Relaxed structures: Fm-3m CaF2(111) on P63/mmc MoTe2(0001)

7 cells of CaF2(111) on 9 of MoTe2(0001), with [12-3] along [11-20]; the film is strained by +4.8% and +4.8% in the plane and −4.3% along its normal. The learned potential PET-MAD placed the film on the substrate, for up to three pairs of terminations. DFT then relaxed up to 6 Å on each side of the interface, with the rest of the substrate held and the rest of the film rigid, and the same atoms of each slab alone.

The interface (42 Ca, 84 F, 36 Mo and 72 Te atoms), relaxed in r2SCAN+rVV10:
234
Lattice="10.6375 0 0 -5.3187 9.2123 0 0 0 57.6" pbc="T T F"
Te 1.768 1.024 6.664
Te 5.314 1.024 6.664
Te 8.86 1.024 6.664
Te -0.005 4.094 6.664
Te 3.541 4.094 6.664
Te 7.087 4.094 6.664
Te -1.778 7.165 6.664
Te 1.768 7.165 6.664
Te 5.314 7.165 6.664
Mo -0.007 2.048 8.454
Mo 3.539 2.048 8.454
Mo 7.085 2.048 8.454
Mo -1.78 5.119 8.454
Mo 1.766 5.119 8.454
Mo 5.312 5.119 8.454
Mo -3.553 8.19 8.454
Mo -0.007 8.19 8.454
Mo 3.539 8.19 8.454
Te 1.767 1.024 10.248
Te 5.313 1.024 10.248
Te 8.859 1.024 10.248
Te -0.006 4.094 10.248
Te 3.54 4.094 10.248
Te 7.086 4.094 10.248
Te -1.779 7.165 10.248
Te 1.767 7.165 10.248
Te 5.313 7.165 10.248
Te 0 2.047 13.726
Te 3.546 2.047 13.726
Te 7.092 2.047 13.726
Te -1.773 5.118 13.726
Te 1.773 5.118 13.726
Te 5.319 5.118 13.726
Te -3.546 8.189 13.726
Te 0 8.189 13.726
Te 3.546 8.189 13.726
Mo 1.773 1.024 15.521
Mo 5.319 1.024 15.521
Mo 8.865 1.024 15.521
Mo 0 4.094 15.521
Mo 3.546 4.094 15.521
Mo 7.092 4.094 15.521
Mo -1.773 7.165 15.521
Mo 1.773 7.165 15.521
Mo 5.319 7.165 15.521
Te 0 2.047 17.316
Te 3.546 2.047 17.316
Te 7.092 2.047 17.316
Te -1.773 5.118 17.316
Te 1.773 5.118 17.316
Te 5.319 5.118 17.316
Te -3.546 8.189 17.316
Te 0 8.189 17.316
Te 3.546 8.189 17.316
Te 1.773 1.024 20.845
Te 5.319 1.024 20.845
Te 8.865 1.024 20.845
Te 0 4.094 20.845
Te 3.546 4.094 20.845
Te 7.092 4.094 20.845
Te -1.773 7.165 20.845
Te 1.773 7.165 20.845
Te 5.319 7.165 20.845
Mo 0 2.047 22.641
Mo 3.546 2.047 22.641
Mo 7.092 2.047 22.641
Mo -1.773 5.118 22.641
Mo 1.773 5.118 22.641
Mo 5.319 5.118 22.641
Mo -3.546 8.189 22.641
Mo 0 8.189 22.641
Mo 3.546 8.189 22.641
Te 1.773 1.024 24.436
Te 5.319 1.024 24.436
Te 8.865 1.024 24.436
Te 0 4.094 24.436
Te 3.546 4.094 24.436
Te 7.092 4.094 24.436
Te -1.773 7.165 24.436
Te 1.773 7.165 24.436
Te 5.319 7.165 24.436
Te 0.012 2.061 27.93
Te 3.544 2.072 27.933
Te 7.1 2.074 27.927
Te -1.766 5.141 27.941
Te 1.768 5.133 27.933
Te 5.32 5.132 27.937
Te -3.549 8.201 27.94
Te -0.012 8.217 27.932
Te 3.541 8.195 27.926
Mo 1.78 1.036 29.73
Mo 8.874 1.034 29.71
Mo 5.323 1.058 29.72
Mo 0.004 4.106 29.731
Mo 3.543 4.117 29.732
Mo 7.101 4.119 29.73
Mo -1.776 7.188 29.738
Mo 1.755 7.183 29.718
Mo 5.312 7.174 29.729
Te 0.007 2.048 31.516
Te 3.55 2.075 31.525
Te 7.115 2.066 31.503
Te -1.76 5.136 31.526
Te 1.766 5.141 31.524
Te 5.317 5.127 31.526
Te -3.559 8.203 31.525
Te -0.004 8.235 31.514
Te 3.526 8.198 31.5
F 2.596 0.585 34.534
F 3.363 4.529 34.525
F 7.147 5.86 34.531
F 6.35 1.893 34.599
F -0.464 3.247 34.555
F 0.328 7.123 34.565
F 4.148 8.509 34.609
Ca 4.865 0.144 35.234
Ca 8.674 1.473 35.247
Ca 1.839 2.783 35.236
Ca 5.619 4.104 35.228
Ca -1.21 5.406 35.219
Ca 2.595 6.715 35.24
Ca -4.232 8.05 35.222
F 0.328 1.058 35.946
F 7.899 3.659 35.94
F 4.869 6.279 35.942
F -1.962 7.608 35.938
F 1.833 8.911 35.936
F 4.086 2.345 35.951
F 1.096 4.957 35.95
F 4.873 0.147 37.502
F 8.67 1.464 37.504
F 1.834 2.781 37.517
F 5.629 4.096 37.503
F -1.206 5.41 37.495
F 2.593 6.728 37.507
F -4.244 8.046 37.495
Ca 0.318 1.027 38.213
Ca 4.111 2.343 38.215
Ca 7.908 3.66 38.211
Ca 1.072 4.97 38.214
Ca 4.873 6.292 38.212
Ca -1.965 7.603 38.211
Ca 1.832 8.92 38.21
F 2.594 0.582 38.92
F 6.393 1.902 38.919
F -0.451 3.219 38.92
F 3.355 4.538 38.922
F 7.153 5.852 38.918
F 0.312 7.166 38.919
F 4.114 8.484 38.919
F 0.314 1.025 40.506
F 4.113 2.341 40.506
F 7.912 3.657 40.506
F 1.073 4.973 40.506
F 4.873 6.289 40.506
F -1.966 7.605 40.506
F 1.833 8.921 40.506
Ca 2.592 0.587 41.21
Ca 6.391 1.902 41.21
Ca -0.447 3.219 41.21
Ca 3.352 4.535 41.21
Ca 7.151 5.851 41.21
Ca 0.313 7.167 41.21
Ca 4.112 8.483 41.21
F 4.872 0.147 41.914
F 8.671 1.463 41.914
F 1.832 2.779 41.914
F 5.631 4.095 41.914
F -1.207 5.411 41.914
F 2.592 6.727 41.914
F -4.246 8.043 41.914
F 2.593 0.586 43.505
F 6.392 1.902 43.505
F -0.446 3.219 43.505
F 3.353 4.535 43.505
F 7.152 5.851 43.505
F 0.314 7.167 43.505
F 4.113 8.483 43.505
Ca 4.872 0.148 44.208
Ca 8.671 1.464 44.208
Ca 1.832 2.78 44.208
Ca 5.632 4.096 44.208
Ca -1.207 5.412 44.208
Ca 2.592 6.728 44.208
Ca -4.246 8.044 44.208
F 0.313 1.024 44.913
F 4.112 2.34 44.913
F 7.911 3.656 44.913
F 1.072 4.972 44.913
F 4.872 6.288 44.913
F -1.967 7.604 44.913
F 1.832 8.921 44.913
F 4.873 0.145 46.505
F 8.672 1.461 46.505
F 1.834 2.777 46.505
F 5.633 4.093 46.505
F -1.205 5.409 46.505
F 2.594 6.726 46.505
F -4.245 8.041 46.505
Ca 0.308 1.023 47.212
Ca 4.107 2.339 47.212
Ca 7.906 3.655 47.212
Ca 1.068 4.971 47.212
Ca 4.867 6.287 47.212
Ca -1.971 7.604 47.212
Ca 1.828 8.92 47.212
F 2.594 0.584 47.926
F 6.393 1.9 47.926
F -0.446 3.216 47.926
F 3.353 4.532 47.926
F 7.152 5.848 47.926
F 0.314 7.164 47.926
F 4.113 8.48 47.926
F 0.318 1.022 49.485
F 4.117 2.338 49.485
F 7.917 3.654 49.485
F 1.078 4.97 49.485
F 4.877 6.286 49.485
F -1.961 7.602 49.485
F 1.838 8.918 49.485
Ca 2.593 0.58 50.204
Ca 6.392 1.896 50.204
Ca -0.447 3.212 50.204
Ca 3.352 4.528 50.204
Ca 7.152 5.844 50.204
Ca 0.313 7.16 50.204
Ca 4.112 8.476 50.204
F 4.877 0.145 50.928
F 8.676 1.461 50.928
F 1.837 2.777 50.928
F 5.636 4.093 50.928
F -1.202 5.409 50.928
F 2.597 6.725 50.928
F -4.241 8.041 50.928

The strained slab of Fm-3m CaF2(111) alone (42 Ca and 84 F atoms), relaxed in r2SCAN+rVV10:
126
Lattice="10.6375 0 0 -5.3187 9.2123 0 0 0 30.24" pbc="T T F"
F 2.596 0.583 6.931
F 6.394 1.9 6.934
F -0.444 3.214 6.934
F 3.355 4.531 6.933
F 7.155 5.849 6.935
F 0.317 7.162 6.934
F 4.116 8.479 6.935
Ca 4.874 0.144 7.635
Ca 8.672 1.461 7.635
Ca 1.835 2.776 7.635
Ca 5.633 4.093 7.635
Ca -1.204 5.409 7.635
Ca 2.595 6.724 7.635
Ca -4.243 8.041 7.635
F 0.315 1.022 8.349
F 4.115 2.337 8.349
F 7.913 3.654 8.349
F 1.075 4.969 8.349
F 4.874 6.286 8.349
F -1.962 7.601 8.349
F 1.835 8.918 8.349
F 4.874 0.144 9.906
F 8.673 1.46 9.905
F 1.835 2.776 9.906
F 5.633 4.092 9.906
F -1.204 5.408 9.906
F 2.594 6.724 9.906
F -4.243 8.04 9.905
Ca 0.314 1.021 10.622
Ca 4.113 2.337 10.622
Ca 7.912 3.653 10.622
Ca 1.074 4.97 10.623
Ca 4.873 6.285 10.623
Ca -1.965 7.601 10.623
Ca 1.834 8.918 10.622
F 2.594 0.583 11.328
F 6.393 1.898 11.328
F -0.445 3.215 11.328
F 3.354 4.531 11.328
F 7.153 5.847 11.328
F 0.314 7.163 11.328
F 4.114 8.479 11.328
F 0.314 1.022 12.918
F 4.113 2.338 12.918
F 7.912 3.654 12.918
F 1.074 4.97 12.918
F 4.873 6.286 12.918
F -1.966 7.602 12.918
F 1.833 8.918 12.918
Ca 2.592 0.583 13.622
Ca 6.391 1.899 13.622
Ca -0.447 3.215 13.622
Ca 3.352 4.531 13.622
Ca 7.151 5.847 13.622
Ca 0.313 7.163 13.622
Ca 4.112 8.479 13.622
F 4.872 0.143 14.326
F 8.671 1.459 14.326
F 1.832 2.775 14.326
F 5.632 4.091 14.326
F -1.207 5.407 14.326
F 2.592 6.723 14.326
F -4.246 8.04 14.326
F 2.593 0.583 15.916
F 6.392 1.899 15.916
F -0.446 3.215 15.916
F 3.353 4.531 15.916
F 7.152 5.847 15.916
F 0.314 7.163 15.916
F 4.113 8.479 15.916
Ca 4.872 0.144 16.62
Ca 8.671 1.46 16.62
Ca 1.833 2.776 16.62
Ca 5.632 4.092 16.62
Ca -1.207 5.408 16.62
Ca 2.592 6.724 16.62
Ca -4.246 8.04 16.62
F 0.313 1.021 17.324
F 4.112 2.337 17.324
F 7.911 3.653 17.324
F 1.073 4.969 17.324
F 4.872 6.285 17.324
F -1.967 7.601 17.324
F 1.832 8.917 17.324
F 4.873 0.142 18.917
F 8.672 1.458 18.917
F 1.834 2.774 18.917
F 5.633 4.09 18.917
F -1.205 5.406 18.917
F 2.594 6.722 18.917
F -4.244 8.038 18.917
Ca 0.308 1.02 19.624
Ca 4.107 2.336 19.624
Ca 7.906 3.652 19.624
Ca 1.068 4.968 19.624
Ca 4.867 6.284 19.624
Ca -1.971 7.6 19.624
Ca 1.828 8.916 19.624
F 2.594 0.58 20.337
F 6.393 1.896 20.337
F -0.446 3.212 20.337
F 3.353 4.528 20.337
F 7.152 5.844 20.337
F 0.314 7.16 20.337
F 4.113 8.476 20.337
F 0.318 1.018 21.896
F 4.118 2.334 21.896
F 7.917 3.65 21.896
F 1.078 4.966 21.896
F 4.877 6.282 21.896
F -1.961 7.599 21.896
F 1.838 8.915 21.896
Ca 2.593 0.577 22.616
Ca 6.392 1.893 22.616
Ca -0.446 3.209 22.616
Ca 3.353 4.525 22.616
Ca 7.152 5.841 22.616
Ca 0.313 7.157 22.616
Ca 4.112 8.473 22.616
F 4.877 0.141 23.34
F 8.676 1.457 23.34
F 1.837 2.773 23.34
F 5.637 4.09 23.34
F -1.202 5.405 23.34
F 2.597 6.722 23.34
F -4.241 8.038 23.34
